Relaxed surfaces of AgSn3P4 (Pm-3m)

Miller indices refer to the conventional cell with roughly a = 5.4 Å. A slab's termination, or an adsorbate's site, needn't be the most stable one. Unless it was free, the lattice is the bulk crystal's, which may come from another functional.

A (100) slab (3 Ag, 12 P and 9 Sn atoms), relaxed in PBEsol with the first 8 atoms held:
24
Lattice="5.4132 0 0 0 5.4132 0 0 0 27.9329" pbc="T T F"
Ag 0 0 12.613
P 2.707 0 12.613
P 0 2.707 12.613
Sn 2.707 2.707 12.613
P 0 0 15.32
Sn 2.707 0 15.32
Sn 0 2.707 15.32
P 2.707 2.707 15.32
Ag 0 0 7.247
P 2.707 0 7.153
P 0 2.707 7.153
Sn 2.707 2.707 7.263
Sn 2.707 0 9.776
Sn 0 2.707 9.776
P 2.707 2.707 9.911
P 0 0 10.118
Ag 0 0 18.003
P 2.707 0 18.005
P 0 2.707 18.005
Sn 2.707 2.707 18.129
P 0 0 20.593
Sn 2.707 0 20.664
Sn 0 2.707 20.664
P 2.707 2.707 20.812

A (310) slab (6 Ag, 24 P and 18 Sn atoms), relaxed in PBEsol with the first 16 atoms held:
48
Lattice="5.4132 0 0 0 17.1179 0 0 0 23.8149" pbc="T T F"
P 0 7.703 10.624
Sn 2.707 7.703 10.624
P 0 16.262 10.624
Sn 2.707 16.262 10.624
Sn 0 5.135 11.479
P 2.707 5.135 11.479
Ag 0 13.694 11.479
P 2.707 13.694 11.479
P 0 2.568 12.335
Sn 2.707 2.568 12.335
P 0 11.127 12.335
Sn 2.707 11.127 12.335
Sn 0 0 13.191
P 2.707 0 13.191
Ag 0 8.559 13.191
P 2.707 8.559 13.191
Sn 2.707 0.853 7.253
P 0 9.146 7.252
Sn 2.707 9.267 7.273
P 0 1.086 7.499
P 2.707 15.462 8.013
Ag 0 6.843 8.146
P 2.707 6.802 8.101
Sn 0 15.628 8.081
P 0 4.459 8.895
Sn 2.707 4.272 9.013
Sn 2.707 12.94 8.983
P 0 12.95 9.073
Sn 0 10.339 9.58
P 2.707 1.715 9.74
P 2.707 10.294 9.714
Ag 0 1.773 9.871
P 0 14.486 13.862
P 0 5.792 14.138
Sn 2.707 5.986 14.274
Sn 2.707 14.512 14.274
Sn 0 11.947 14.827
Ag 0 3.398 14.854
P 2.707 3.377 14.893
P 2.707 11.946 14.885
P 0 1.037 15.647
P 0 9.381 15.591
Sn 2.707 0.757 15.707
Sn 2.707 9.294 15.73
Ag 0 15.574 16.34
Sn 0 6.923 16.502
P 2.707 15.488 16.641
P 2.707 6.875 16.764

A (210) slab (5 Ag, 20 P and 15 Sn atoms), relaxed in PBEsol with the first 12 atoms held:
40
Lattice="5.4132 0 0 0 12.1042 0 0 0 26.5042" pbc="T T F"
Sn 0 1.21 12.042
P 2.707 1.21 12.042
P 0 7.263 12.042
Sn 2.707 7.263 12.042
Ag 0 4.842 13.252
P 2.707 4.842 13.252
P 0 10.894 13.252
Sn 2.707 10.894 13.252
P 0 2.421 14.463
Sn 2.707 2.421 14.463
Sn 0 8.473 14.463
P 2.707 8.473 14.463
P 2.707 10.816 7.076
Sn 0 10.815 7.324
P 2.707 2.38 8.44
Sn 2.707 8.589 8.468
P 0 8.493 8.565
Ag 0 2.303 8.675
Sn 2.707 0.007 9.388
Sn 0 6.071 9.678
P 2.707 6.063 9.665
P 0 12.004 9.684
Sn 2.707 3.607 10.679
Ag 0 9.656 10.88
P 2.707 9.69 10.871
P 0 3.736 11.017
P 0 5.934 15.444
Ag 0 12.071 15.582
Sn 2.707 6.061 15.713
P 2.707 0.086 15.799
Sn 2.707 9.711 16.816
P 2.707 3.6 16.945
P 0 9.522 16.909
Sn 0 3.521 17.016
P 0 1.009 17.796
Ag 0 7.242 17.939
P 2.707 7.265 18.038
Sn 2.707 1.247 18.195
P 0 5.084 19.116
Sn 2.707 4.929 19.233

A (110) slab (3 Ag, 12 P and 9 Sn atoms), relaxed in PBEsol with the first 12 atoms held:
24
Lattice="5.4132 0 0 0 7.6554 0 0 0 25.8831" pbc="T T F"
P 0 1.914 11.028
Sn 2.707 1.914 11.028
P 0 5.742 11.028
Sn 2.707 5.742 11.028
Ag 0 0 12.942
P 2.707 0 12.942
Sn 0 3.828 12.942
P 2.707 3.828 12.942
P 0 1.914 14.855
Sn 2.707 1.914 14.855
P 0 5.742 14.855
Sn 2.707 5.742 14.855
Sn 2.707 5.707 7.363
P 0 5.44 7.458
P 2.707 0.021 9.1
Sn 0 7.521 9.076
P 2.707 3.816 9.185
Ag 0 3.766 9.264
Ag 0 3.766 16.619
P 2.707 3.816 16.698
P 2.707 0.021 16.783
Sn 0 7.521 16.807
P 0 5.44 18.425
Sn 2.707 5.707 18.521
